Relaxed point defects in Sr2Ni2Cu15 (R-3m)

Each is one defect in a periodic cell, named by the atoms that it adds and removes. Nearby atoms may have rearranged, and its site needn't be the most stable one. Unless it was free, the lattice is the bulk crystal's, which may come from another functional.

One interstitial H atom (Cu30HNi4Sr4), relaxed in r2SCAN with the lattice free:
39
Lattice="-8.6014 0.0061 0.0043 4.2954 7.4398 0 -21.4904 -12.3918 -8.26" pbc="T T T"
Cu -23.898 -12.373 -8.254
Cu -22.684 -10.27 -8.254
Cu -20.241 -10.281 -8.24
Cu -24.53 -7.048 -8.222
Cu -18.372 -7.043 -8.24
Cu -23.316 -4.945 -8.222
Sr -21.451 -7.424 -8.138
Ni -17.165 -4.939 -7.067
Cu -23.675 -8.705 -6.316
Cu -19.251 -8.694 -6.297
Cu -21.454 -4.857 -6.316
Cu -17.168 -7.435 -6.181
Cu -19.308 -3.701 -6.177
Cu -15.004 -3.688 -6.181
Cu -19.248 -6.143 -6.055
Cu -17.164 -2.532 -6.055
Cu -15.077 -6.144 -6.031
Ni -12.863 -2.463 -5.281
Sr -8.535 -0.002 -4.21
Cu -14.086 -4.584 -4.108
Cu -11.648 -4.573 -4.114
Cu -15.296 -2.467 -4.102
Cu -10.428 -2.459 -4.114
Cu -14.076 -0.353 -4.102
Cu -11.638 -0.342 -4.108
H -10.714 1.257 -4.108
Sr -17.189 -4.925 -4.006
Ni -12.861 -2.464 -2.936
Cu -8.56 -2.394 -2.162
Cu -10.647 1.218 -2.186
Cu -6.476 1.217 -2.162
Cu -10.719 -1.239 -2.036
Cu -6.416 -1.225 -2.04
Cu -8.556 2.509 -2.036
Cu -4.27 -0.069 -1.901
Cu -6.473 3.768 -1.92
Cu -2.049 3.778 -1.901
Ni -8.559 0.012 -1.15
Sr -4.273 2.498 -0.079
